Relaxed structures: Ti3Cd on amorphous SiO2

The learned potential PET-MAD made the oxide and the electrode by melting and quenching. DFT then relaxed the atoms toward forces of 0.1 eV/Å.

A periodic stack of oxide and electrode (Cd16O68Si34Ti49), relaxed in r2SCAN:
167
Lattice="10.5 0 0 0 10.5 0 0 0 26.0203" pbc="T T T"
Si 5.348 1.777 0.227
O 3.735 8.204 0.183
O 1.7 6.268 0.304
Si 2.147 7.836 0.319
O 4.741 0.271 0.438
O 8.239 3.846 0.405
O 6.31 8.707 0.378
O 4.15 2.824 0.465
O 8.758 9.795 0.671
Si 4.831 9.198 0.859
Si 2.725 3.234 1.094
O 8.434 7.26 1.089
O 6.602 1.93 1.239
Si 7.689 8.72 1.216
Si 7.948 2.769 1.616
O 1.661 8.707 1.593
O 9.181 1.738 1.918
O 2.122 1.962 1.877
O 2.94 4.44 2.164
O 9.711 5.163 2.485
Si 8.783 6.548 2.467
O 4.731 8.982 2.473
O 7.312 8.936 2.777
O 7.586 3.493 3.03
Si 1.49 9.306 3.105
O 10.476 9.966 3.053
Si 9.756 0.934 3.242
O 7.454 6.325 3.384
Si 1.977 1.697 3.475
O 5.054 3.709 3.471
O 9.834 7.256 3.544
O 2.385 0.106 3.604
Si 5.893 9.138 3.607
Si 3.544 4.227 3.656
O 0.419 1.87 3.891
Si 10.233 5.694 3.973
O 1.997 8.049 4.043
O 5.955 0.172 4.085
Si 6.466 3.56 4.197
O 8.54 0.781 4.265
O 2.784 2.883 4.269
O 3.586 5.693 4.409
O 1.202 5.513 4.476
Si 2.319 6.658 4.839
O 5.654 8.226 4.921
Si 7.12 0.81 5.014
Si 7.705 5.939 4.957
O 9.176 5.239 5.114
O 6.604 2.325 5.213
O 6.592 4.817 5.225
O 7.594 7.124 6.051
O 7.242 0.043 6.404
O 2.251 7.001 6.417
Si 6.018 7.881 6.558
Cd 10.48 9.388 7.179
Cd 4.476 2.801 7.431
Cd 1.534 3.373 7.684
Ti 3.035 8.332 7.737
Cd 6.404 4.941 7.979
Cd 3.61 5.487 8.009
Ti 8.458 7.211 8.021
Cd 4.927 10.486 7.985
Cd 2.13 0.535 8.148
Ti 0.856 6.642 8.138
Ti 7.768 9.992 8.116
Cd 9.824 1.614 8.31
Ti 9.427 4.687 8.539
Ti 5.488 7.756 8.933
Ti 7.097 2.244 9.056
Ti 0.475 9.086 9.934
Ti 4.03 1.801 10.076
Ti 1.513 4.636 10.211
Ti 2.676 7.169 10.243
Ti 6.187 0.057 10.547
Ti 7.295 5.479 10.515
Cd 7.959 8.372 10.537
Ti 1.111 1.824 10.571
Ti 10.021 6.372 10.613
Ti 3.588 9.486 10.555
Ti 4.465 4.755 10.653
Ti 8.803 0.814 10.874
Ti 9.18 3.491 10.902
Ti 6.154 2.789 11.378
Ti 5.306 7.307 11.719
Ti 1.584 10.374 12.282
Ti 2.908 3.056 12.377
Ti 1.176 7.678 12.664
Ti 9.545 9.373 12.721
Ti 4.576 0.574 12.773
Ti 0.7 4.695 12.851
Ti 0 2.041 13.026
Ti 6.036 5.054 13.024
Ti 3.332 5.799 13.021
Ti 8.167 6.798 13.013
Ti 6.775 9.343 13.056
Ti 7.262 1.492 13.173
Ti 8.514 4.023 13.435
Ti 3.454 8.736 13.478
Ti 4.929 2.832 14.109
Ti 2.454 1.402 14.51
Ti 5.628 7.455 14.605
Ti 10.316 6.387 14.699
Ti 0.921 9.433 14.812
Ti 9.072 0.704 14.88
Ti 2.389 4.107 15.023
Ti 8.432 8.607 15.18
Ti 2.47 7.066 15.269
Ti 6.207 0.221 15.36
Ti 10.059 3.488 15.438
Ti 7.936 5.665 15.535
Ti 7.231 2.749 15.752
Cd 4.996 5.064 15.965
Cd 3.57 9.715 16.223
Cd 4.347 2.035 16.744
Cd 0.796 1.34 16.837
Cd 0.605 5.491 17.197
Cd 6.264 8.462 17.185
Ti 8.162 0.643 17.327
Cd 8.935 3.466 17.966
O 4.573 4.965 20.04
O 3.183 10.102 19.98
O 3.275 2.446 20.069
O 7.786 0.759 20.169
O 4.85 7.743 20.188
O 5.763 2.671 20.55
O 9.861 9.52 20.486
Si 4.359 3.491 20.729
Si 4.403 9.248 20.675
O 5.524 10.437 20.662
Si 2.86 1.03 20.757
O 1.253 1.01 20.936
Si 6.416 1.262 20.951
Si 4.819 6.291 20.988
Si 8.522 10.191 21.18
Si 0.297 10.38 21.559
O 6.155 5.939 21.906
O 7.446 9.208 21.893
O 3.553 6.314 22.018
O 3.65 1.02 22.208
O 3.95 8.984 22.216
O 9.459 0.534 22.255
O 3.868 3.777 22.267
O 6.933 1.481 22.479
O 1.083 9.469 22.623
Si 3.552 5.131 23.142
Si 4.038 10.268 23.203
Si 6.835 9.088 23.425
Si 6.227 6.097 23.564
O 6.149 7.689 23.723
O 5.589 10.144 23.74
O 8.213 3.376 23.805
O 2.148 5.155 23.933
Si 7.3 2.048 23.953
O 4.854 5.393 24.111
Si 1.357 9.683 24.209
O 8.208 9.197 24.275
O 2.858 10.331 24.325
O 7.523 5.651 24.445
O 5.895 2.189 24.761
O 8.232 1.148 24.91
Si 8.569 4.487 24.948
O 10.127 5.014 24.947
O 0.101 10.477 24.865
O 1.416 8.28 24.964
Si 9.016 10.285 25.167
Si 1.236 5.075 25.293
O 1.662 3.686 25.996

A periodic stack of oxide and electrode (Cd16O68Si34Ti49), relaxed in r2SCAN:
167
Lattice="10.5 0 0 0 10.5 0 0 0 27.2381" pbc="T T T"
O 3.413 10.418 0.118
O 0.953 5.658 0.254
O 2.433 3.502 0.669
O 5.164 8.522 0.849
Si 6.592 7.785 0.935
O 7.746 8.879 1.208
O 9.909 7.508 1.346
Si 4.099 9.631 1.327
Si 0.277 6.178 1.641
O 1.464 1.32 2.021
O 2.879 8.786 1.98
O 9.889 10.158 2.043
Si 2.277 2.741 2.118
O 6.537 6.649 2.12
Si 9.118 8.741 2.059
O 4.863 0.233 2.226
O 9.89 4.968 2.289
O 1.419 6.649 2.692
Si 0.123 0.857 2.85
O 3.698 2.456 2.81
O 4.013 6.509 2.826
O 9.758 2.255 2.958
Si 2.736 7.512 2.966
O 1.442 3.678 3.145
Si 10.327 3.754 3.306
Si 5.487 6.934 3.323
Si 4.504 1.208 3.462
O 8.746 8.337 3.567
O 5.598 8.562 3.678
O 5.773 1.852 4.219
O 0.476 0.272 4.322
O 2.737 8.15 4.439
O 3.626 0.301 4.493
O 7.297 4 4.734
O 9.906 4.154 4.81
O 5.761 6.574 4.917
Si 8.751 8.005 5.142
O 8.701 6.394 5.278
Si 5.858 8.215 5.28
Si 3.259 9.43 5.284
Si 6.562 2.671 5.381
Si 8.552 4.789 5.447
O 7.343 8.575 5.794
O 10.037 8.731 5.788
Si 0.449 10.102 5.82
O 7.609 1.678 6.121
O 4.625 8.923 6.076
O 1.999 9.742 6.232
O 5.578 3.172 6.606
O 10.434 0.614 6.924
O 8.36 4.479 7.026
Si 7.719 1.477 7.829
Ti 6.484 4.328 8.045
Ti 5.141 1.857 8.146
Ti 9.265 3.623 8.549
Ti 9.969 0.965 8.689
Cd 2.298 1.94 9.022
Cd 6.942 7.319 8.951
Cd 3.778 9.592 8.993
Cd 4.231 6.352 9.106
Ti 6.851 10.143 9.529
Cd 1.445 4.638 9.661
Cd 9.618 8.721 9.694
Ti 4.478 3.66 9.979
Ti 7.215 2.519 10.218
Ti 9.191 5.845 10.162
Ti 1.85 7.554 10.508
Ti 6.592 5.142 10.744
Ti 4.765 1.093 10.757
Ti 1.357 10.344 10.769
Ti 9.854 3.25 11.265
Ti 4.732 8.219 11.274
Ti 9.052 0.52 11.383
Ti 7.599 7.743 11.732
Ti 3.293 5.393 11.843
Ti 2.407 2.527 11.962
Ti 0.541 5.937 12.116
Ti 6.587 10.25 12.239
Ti 5.127 3.231 12.538
Ti 10.34 8.632 12.557
Ti 8.361 5.222 12.71
Ti 3.175 10.335 12.702
Ti 5.678 6.097 13.138
Ti 0.66 0.797 13.225
Ti 7.901 2.317 13.199
Ti 2.381 7.739 13.316
Ti 0.583 3.9 13.798
Ti 5.007 8.531 13.956
Ti 5.178 0.988 14.181
Ti 8.456 10.177 14.223
Ti 3.087 5.196 14.595
Ti 2.639 2.323 14.727
Ti 0.228 6.588 14.755
Cd 7.864 7.377 14.78
Ti 5.761 3.979 15.088
Ti 9.897 1.877 15.242
Ti 0.725 9.362 15.208
Ti 8.67 4.407 15.273
Ti 3.316 10.09 15.466
Ti 7.239 1.846 15.835
Ti 5.34 6.557 16.118
Ti 6.054 9.652 16.114
Ti 2.571 7.309 16.215
Ti 0.902 4.498 16.401
Ti 4.563 1.883 16.647
Cd 1.478 1.337 17.105
Cd 9.142 10.234 17.109
Ti 3.753 4.567 17.188
Cd 10.358 7.539 17.422
Cd 8.063 5.892 17.624
Ti 6.198 3.795 17.715
Cd 9.126 2.916 17.794
Cd 4.207 8.893 18.083
Cd 6.642 0.853 18.474
Cd 7.262 8.439 18.451
Ti 5.335 6.212 18.873
Cd 2.406 6.429 18.921
O 10.29 2.929 19.972
O 2.136 1.917 20.737
O 4.6 0.656 20.948
O 5.678 5.446 20.896
Si 0.551 1.869 21.032
O 0.03 0.339 21.1
O 10.258 8.065 21.14
O 8.197 3.992 21.216
Si 9.816 3.894 21.251
Si 3.573 1.868 21.451
O 4.294 3.299 21.516
O 10.389 5.398 21.5
Si 7.179 5.179 21.65
O 8.043 6.534 21.705
Si 9.652 6.779 21.94
Si 10.389 9.479 21.978
Si 4.886 4.623 22.188
O 0.06 2.843 22.281
Si 4.525 10.488 22.463
O 3.815 9.036 22.589
O 8.997 9.498 22.845
O 3.451 1.175 22.942
O 6.35 4.571 22.945
O 1.195 9.331 22.93
O 3.782 5.229 23.169
O 5.904 0.073 23.298
O 9.768 7.147 23.543
Si 2.553 8.797 23.619
O 2.451 7.241 24.048
Si 8.816 8.389 24.053
O 7.352 7.71 24.224
O 10.113 1.28 24.457
Si 3.47 6.074 24.538
Si 6.026 0.189 24.929
O 2.895 9.627 24.944
O 4.883 6.758 24.976
O 7.501 0.762 25.318
O 4.74 1.044 25.444
Si 6.18 7.654 25.354
O 9.226 9.287 25.357
Si 9.097 0.428 25.471
O 5.791 9.213 25.544
Si 0.491 1.886 25.744
O 2.789 5.119 25.679
Si 3.277 0.406 25.85
O 2.036 1.424 25.752
O 0.628 3.493 25.978
O 6.806 7.079 26.73
O 9.911 1.093 26.759
Si 1.728 4.44 26.756

A periodic stack of oxide and electrode (Cd16O68Si34Ti49), relaxed in r2SCAN:
167
Lattice="10.5 0 0 0 10.5 0 0 0 26.9763" pbc="T T T"
Si 2.712 5.202 0.148
O 0.372 1.992 0.216
Si 1.199 9.425 0.209
Si 0.007 6.488 0.531
O 0.654 7.953 0.493
O 1.161 5.351 0.635
Si 3.61 2.682 1.314
O 3.522 4.314 1.26
O 6.088 8.306 1.267
O 1.093 10.346 1.543
Si 0.849 1.452 1.676
O 9.474 6.54 1.767
O 2.252 2.165 2.046
O 4.846 2.068 2.158
O 6.717 0.163 2.435
Si 6.551 9.039 2.632
O 10.219 1.748 2.808
Si 5.944 1.413 3.147
O 8.018 8.422 3.08
Si 9.161 7.248 3.174
O 6.837 2.668 3.682
O 5.284 8.833 3.698
O 0.141 7.591 3.858
O 8.527 6.076 4.081
Si 10.104 2.258 4.343
O 10.188 3.89 4.338
O 2.927 10.464 4.336
O 5.349 0.721 4.513
O 4.478 4.554 4.739
Si 4.441 9.863 4.662
Si 9.312 5.062 5.048
O 2.38 6.151 5.024
O 0.875 1.612 5.092
Si 0.998 7.036 5.148
O 8.713 1.889 5.153
Si 7.391 2.892 5.208
Si 2.314 1.017 5.439
O 3.395 2.199 5.654
O 8.055 4.291 5.749
Si 3.772 5.671 5.739
Si 4.47 3.358 5.874
O 10.403 6 5.868
O 1.454 8.319 6.017
O 6.001 2.82 6.122
O 4.123 9.236 6.149
O 4.669 6.755 6.458
O 2.142 0.206 6.863
O 3.725 4.424 6.96
Si 2.559 9.031 7.095
Ti 4.95 8.072 7.883
Cd 6.111 0.345 7.982
Cd 0.191 7.259 8.195
Cd 7.967 8.592 8.27
Cd 7.067 5.82 8.511
Ti 2.083 0.455 8.96
Cd 10.119 4.344 8.971
Ti 3.781 5.095 9.011
Cd 7.491 2.883 9.119
Ti 2.542 8.456 9.618
Ti 10.07 1.439 9.789
Ti 4.747 2.518 9.761
Ti 1.941 2.917 10.141
Ti 10.15 9.347 10.126
Ti 4.545 10.128 10.329
Ti 7.462 0.139 10.4
Ti 1.562 5.957 10.398
Ti 9.214 6.784 10.537
Ti 6.386 7.955 10.72
Ti 5.983 4.828 10.838
Ti 4.021 6.798 11.327
Ti 8.997 3.459 11.481
Ti 1.181 0.224 11.7
Ti 3.379 4.286 11.743
Ti 3.575 1.569 12.06
Ti 6.396 2.413 12.135
Ti 0.942 7.978 12.278
Ti 8.562 8.658 12.382
Ti 8.927 0.898 12.509
Ti 0.093 5.356 12.517
Ti 7.672 5.945 12.639
Ti 6.081 10.167 12.745
Ti 1.026 2.769 12.754
Ti 3.508 9.146 12.828
Ti 5.465 7.435 13.657
Ti 5.184 4.759 13.842
Ti 2.627 6.107 13.803
Ti 8.049 3.64 14.092
Ti 2.268 0.597 14.281
Ti 4.865 1.696 14.351
Ti 9.723 7.057 14.37
Ti 10.163 9.786 14.386
Ti 2.802 3.566 14.832
Ti 7.457 1.064 15.025
Ti 10.061 1.905 14.974
Ti 2.013 8.348 15.043
Ti 0.042 4.545 15.105
Ti 7.613 8.817 15.073
Ti 4.711 9.524 15.367
Ti 7.281 5.928 15.521
Ti 5.878 3.469 16.018
Ti 4.551 6.496 16.056
Cd 1.746 6.064 16.733
Cd 3.579 1.448 16.849
Ti 8.345 2.991 16.77
Cd 9.94 8.127 16.924
Cd 1.21 10.468 16.956
Ti 8.924 0.247 17.11
Cd 0.888 2.862 17.33
Cd 9.387 5.503 17.634
Cd 6.473 8.363 17.617
Ti 6.293 1.2 17.658
Cd 3.33 8.509 17.742
Cd 3.69 4.198 17.777
Cd 6.451 5.244 18.175
O 6.085 1.596 19.476
Si 9.411 0.868 19.757
O 10.097 2.419 19.993
O 0.024 10.294 20.445
O 0.308 7.551 20.577
O 0.674 4.792 20.732
O 8.177 0.878 20.883
Si 6.568 1.059 20.908
Si 10.432 3.389 21.223
O 5.798 10.125 21.151
Si 0.075 8.987 21.38
Si 0.728 6.25 21.477
O 9.13 3.876 22.114
O 2.192 6.58 22.12
O 9.125 8.87 22.091
O 6.169 1.979 22.23
O 0.888 2.59 22.285
O 3.999 8.505 22.335
O 1.337 9.025 22.447
Si 5.31 9.429 22.528
O 10.148 6.195 22.694
Si 2.548 7.998 22.859
O 6.591 8.547 23.04
Si 9.473 4.882 23.358
Si 8.155 8.909 23.358
O 4.913 0.13 23.568
Si 5.533 1.643 23.688
Si 0.721 2.684 23.893
O 8.174 10.377 24.025
O 4.494 2.786 24.181
O 0.143 4.164 24.241
O 8.207 5.332 24.263
O 10.163 1.656 24.529
O 2.636 7.783 24.474
O 8.722 7.898 24.47
O 2.07 2.272 24.645
O 6.536 1.595 24.966
Si 3.363 2.926 25.324
Si 8.375 6.58 25.305
Si 7.525 0.411 25.409
O 2.964 4.452 25.703
O 4.92 8.214 25.755
Si 3.351 7.975 25.916
Si 10.143 1.102 26.037
O 0.31 10.126 26.036
O 9.645 6.179 26.2
O 7.108 6.927 26.246
O 6.926 9.662 26.218
O 8.592 1.034 26.443
Si 6.266 8.264 26.627
O 3.718 2.18 26.738
O 2.722 9.263 26.678
O 3.241 6.7 26.908

A periodic stack of oxide and electrode (Cd16O68Si34Ti49), relaxed in r2SCAN:
167
Lattice="10.5 0 0 0 10.5 0 0 0 26.4275" pbc="T T T"
Si 1.997 2.982 0.099
Si 7.905 4.651 0.396
O 6.671 5.69 0.432
O 4.068 9.511 0.452
O 0.589 3.397 0.802
Si 5.187 6.131 0.91
O 9.223 5.321 1.041
O 3.128 2.862 1.224
O 7.61 3.289 1.229
O 8.941 9.903 1.167
O 1.237 5.88 1.458
Si 0.11 4.726 1.594
O 4.637 4.94 1.831
O 5.133 7.51 1.784
Si 4.037 8.712 1.888
O 2.578 8.065 2.087
Si 4.171 3.479 2.286
O 10.451 8.032 2.312
O 5.433 2.462 2.372
Si 1.315 7.168 2.444
Si 9.768 9.484 2.486
Si 6.973 2.875 2.65
O 0.448 0.025 2.862
O 4.247 9.714 3.142
O 10.445 4.428 3.187
O 7.825 1.734 3.43
O 6.947 4.178 3.645
O 3.524 3.711 3.746
O 8.703 9.559 3.713
O 7.856 7.097 3.848
O 1.412 6.524 3.94
O 1.926 1.78 4.116
Si 0.851 0.603 4.325
Si 0.561 5.239 4.462
Si 7.688 8.613 4.515
O 6.183 9.1 4.663
Si 4.808 9.962 4.651
Si 2.535 3.075 4.848
O 5.067 1.051 4.899
O 10.055 1.329 4.947
Si 8.478 1.594 4.937
Si 7.038 4.068 5.254
O 1.458 4.197 5.303
Si 8.415 6.519 5.282
O 1.438 9.947 5.279
O 9.848 5.817 5.362
O 8.31 3.106 5.601
O 7.728 0.555 5.891
O 5.724 3.436 5.895
O 7.317 5.513 5.905
O 3.874 9.513 5.915
O 8.314 8.031 5.965
Si 4.878 2.09 6.142
O 3.336 2.588 6.175
Si 2.294 9.599 6.696
O 5.378 1.397 7.533
Ti 7.3 0.543 7.761
Cd 8.535 3.346 8.118
Cd 6.59 7.96 8.134
Cd 0.377 1.288 8.161
Cd 9.594 9.141 8.311
Ti 4.503 10.176 8.293
Cd 3.236 4.87 9.113
Cd 5.967 5.349 9.172
Ti 1.93 9.591 9.178
Ti 8.799 6.201 9.424
Ti 0.926 6.764 9.378
Ti 5.902 1.873 9.787
Ti 4.278 7.849 9.931
Ti 2.447 2.123 10.024
Ti 0.227 3.968 9.964
Ti 8.814 1.235 10.055
Ti 6.752 9.71 10.159
Ti 7.976 4.005 10.68
Ti 3.846 0.028 10.879
Ti 9.671 8.455 10.935
Ti 0.677 0.276 11.51
Ti 7.199 7.245 11.516
Ti 1.917 7.85 11.526
Ti 2.396 4.919 11.706
Ti 10.241 6.005 11.731
Ti 4.378 2.644 11.918
Ti 5.341 5.181 12.05
Ti 9.854 2.789 12.273
Ti 8.592 10.464 12.445
Ti 7.052 2.359 12.466
Ti 4.721 7.871 12.581
Ti 5.855 10.383 12.72
Ti 2.014 2.333 12.855
Cd 8.001 5.123 13.294
Ti 2.719 9.812 13.312
Ti 0.014 8.423 13.636
Ti 7.613 8.4 14.004
Ti 3.644 4.281 14.133
Ti 2.576 6.995 14.141
Ti 10.463 0.891 14.197
Ti 0.904 4.725 14.166
Cd 4.412 1.51 14.645
Ti 5.495 6.425 14.684
Ti 7.436 0.775 14.776
Ti 5.05 9.192 14.986
Ti 9.04 3.187 15.164
Ti 6.354 3.903 15.325
Ti 1.825 2.585 15.706
Ti 1.674 9.871 15.715
Ti 8.291 5.947 15.85
Ti 9.489 9.461 16.06
Ti 3.063 5.353 16.329
Ti 0.751 7.253 16.264
Ti 3.473 7.87 16.632
Cd 6.843 8.579 16.948
Cd 0.123 4.52 17.113
Cd 9.99 1.442 17.214
Ti 5.926 5.931 17.314
Cd 3.852 0.232 17.37
Cd 4.629 3.076 17.434
Cd 6.866 1.092 17.577
Ti 7.779 3.925 17.683
Ti 1.072 9.396 18.071
Cd 9.202 7.275 18.213
Cd 1.766 6.504 18.766
O 6.669 5.106 18.933
Si 3.843 3.805 19.833
O 2.639 5.001 20.383
Si 6.634 4.756 20.505
O 2.802 2.661 20.564
O 7.963 3.767 20.604
O 0.187 3.823 20.736
O 5.194 4.081 20.819
Si 1.775 3.799 21.132
O 0.405 9.782 21.217
O 9.438 1.622 21.276
Si 9.297 3.241 21.364
O 6.86 6.094 21.424
O 8.999 7.668 21.483
Si 10.239 0.532 22.133
Si 10.069 8.68 22.152
Si 7.769 7.027 22.38
O 1.798 3.783 22.742
O 9.111 3.632 22.914
O 9.293 9.934 22.914
O 7.023 8.284 23.1
O 0.698 1.237 23.241
O 0.462 7.869 23.232
O 8.409 6.122 23.544
O 2.778 5.909 23.763
Si 1.741 4.698 24.046
Si 9.14 4.776 24.049
O 0.195 5.103 24.361
Si 6.722 9.165 24.429
O 5.388 10.16 24.384
O 3.704 8.242 24.479
O 1.525 9.746 24.719
Si 0.94 0.741 24.786
Si 0.76 8.319 24.78
Si 3.12 6.851 25.022
O 7.833 10.055 25.139
O 8.305 4.234 25.312
O 2.349 4.07 25.397
Si 4.667 9.117 25.427
O 10.049 0.715 25.602
O 1.652 7.264 25.6
O 6.052 8.215 25.597
O 9.885 8.527 25.59
O 1.937 1.617 25.672
Si 9.165 9.926 25.999
O 4.13 6.244 26.107

A periodic stack of oxide and electrode (Cd16O68Si34Ti49), relaxed in r2SCAN:
167
Lattice="10.5 0 0 0 10.5 0 0 0 26.8242" pbc="T T T"
Si 1.276 0.259 0.133
O 6.328 4.417 0.085
Si 1.341 5.888 0.361
O 1.968 1.669 0.643
O 8.216 9.148 0.706
Si 1.01 2.981 0.874
O 5.383 7.714 0.905
O 1.484 4.49 1.188
O 1.521 9.648 1.285
O 0.932 7.062 1.405
Si 6.343 4.943 1.6
O 7.637 5.988 1.792
O 4.876 5.522 2.029
O 0.055 2.638 2.15
Si 4.647 7.139 2.222
Si 1.628 8.299 2.19
Si 8.114 9.555 2.243
O 6.789 0.033 2.332
O 3.157 7.765 2.413
O 9.51 10.332 2.614
O 6.972 3.978 2.8
Si 8.075 5.176 3.175
O 7.969 8.336 3.321
O 9.624 4.756 3.37
O 5.463 7.549 3.541
Si 10.43 3.364 3.596
O 0.83 8.718 3.572
Si 6.304 0.571 3.769
Si 0.019 10.121 3.883
O 4.782 1.053 4.059
O 1.187 0.705 4.239
O 7.379 1.605 4.335
Si 6.893 7.537 4.299
O 1.373 3.313 4.379
O 7.595 6.068 4.431
O 9.579 2.517 4.666
O 6.526 9.813 4.763
O 9.454 10.39 5.128
Si 8.671 1.34 5.258
Si 1.473 1.936 5.291
Si 4.403 0.97 5.665
O 2.996 1.725 5.901
O 6.448 7.753 5.909
Si 5.972 9.28 6.195
O 4.422 9.876 6.155
O 5.577 1.689 6.51
O 0.679 1.949 6.707
O 8.265 1.544 6.831
O 6.755 10.008 7.401
Si 6.747 1.198 7.595
Cd 0.246 8.487 7.579
Ti 2.03 2.226 8.179
Ti 9.883 1.633 8.446
Cd 3.053 5.117 8.417
Cd 5.891 6.183 8.465
Cd 3.299 8.748 8.629
Cd 0.33 4.535 8.915
Cd 8.761 6.497 9.012
Ti 8.903 9.302 9.687
Ti 1.005 10.333 9.659
Ti 1.187 7.215 9.941
Cd 6.77 1.49 10.033
Cd 3.756 1.128 10.137
Cd 5.904 8.772 10.205
Ti 8.531 3.795 10.338
Ti 5.075 3.852 10.365
Ti 0.982 2.342 10.647
Ti 4.014 6.675 10.619
Ti 6.796 5.843 11.113
Ti 9.313 0.919 11.152
Ti 2.259 4.615 11.235
Ti 10.027 6.055 11.625
Ti 3.033 9.374 11.698
Ti 0.164 8.937 11.901
Ti 7.949 8.351 12.248
Ti 6.242 0.096 12.377
Ti 6.897 3.204 12.55
Ti 2.172 6.836 12.587
Ti 4.284 2.187 12.733
Cd 9.794 3.226 12.827
Ti 4.77 5.011 12.79
Ti 1.264 0.748 13.139
Ti 4.984 7.913 13.075
Ti 8.18 5.723 13.384
Ti 8.805 0.418 13.812
Cd 2.075 3.459 13.875
Ti 4.071 10.385 14.072
Ti 0.224 5.547 14.265
Ti 2.087 8.795 14.305
Ti 9.641 8.067 14.354
Ti 6.382 1.425 14.674
Ti 6.988 9.137 14.705
Ti 3.383 5.6 15.005
Ti 6.274 6.227 15.071
Ti 5.101 3.577 15.353
Ti 10.224 2.286 15.483
Ti 7.885 3.845 15.486
Ti 0.352 10.301 15.633
Ti 2.546 1.4 15.811
Ti 4.378 8.072 15.767
Ti 1.403 6.979 16.162
Ti 9.128 6.091 16.473
Ti 8.408 0.532 16.726
Ti 1.024 4.3 16.809
Cd 5.094 10.45 17.01
Ti 2.402 9.254 17.198
Cd 7.03 8.066 17.392
Cd 6.357 2.265 17.638
Ti 6.493 5.136 17.602
Cd 3.593 3.341 17.744
Ti 3.511 6.281 17.702
Cd 9.915 8.642 17.745
Ti 0.778 1.53 17.872
Ti 8.979 3.44 18.035
Ti 0.909 6.254 18.677
O 7.552 4.646 19.205
Si 0.717 3.85 19.381
O 2.704 6.68 19.483
O 1.445 2.286 19.844
O 9.575 3.506 20.095
Si 8.358 4.511 20.609
O 9.003 5.926 21.089
Si 2.609 6.646 21.091
O 2.764 0.349 21.293
Si 1.725 1.623 21.311
O 9.814 8.442 21.434
O 1.053 6.515 21.535
O 0.279 0.852 21.583
O 3.409 5.328 21.614
O 3.15 8.113 21.58
O 7.436 3.869 21.791
Si 10.021 6.884 21.916
Si 10.278 9.869 22.13
Si 2.688 9.519 22.241
O 2.345 2.857 22.263
O 4.921 3.366 22.624
Si 3.439 4.064 22.648
O 1.163 9.375 22.838
O 8.888 10.22 22.858
Si 6.517 3.187 22.951
O 7.019 1.633 23.173
O 9.81 6.526 23.486
O 3.562 9.802 23.567
Si 8.251 0.81 23.845
O 3.138 4.855 24.083
O 9.455 1.828 24.291
O 6.732 3.9 24.377
O 2.558 7.582 24.545
Si 2.995 9.134 24.93
Si 3.314 6.189 25.015
Si 9.557 6.518 25.09
O 4.874 6.583 25.234
O 7.901 10.479 25.205
O 9.283 8.083 25.439
O 8.383 5.484 25.53
O 6.737 8.239 25.549
O 1.879 10.104 25.6
Si 7.468 4.167 25.777
Si 9.637 2.077 25.881
O 0.339 5.998 25.927
Si 8.072 9.031 25.939
O 4.225 9.06 25.959
Si 5.308 7.874 26.131
O 8.254 2.829 26.317
O 0.272 3.158 26.256
O 2.817 5.983 26.541
O 10.214 0.704 26.614
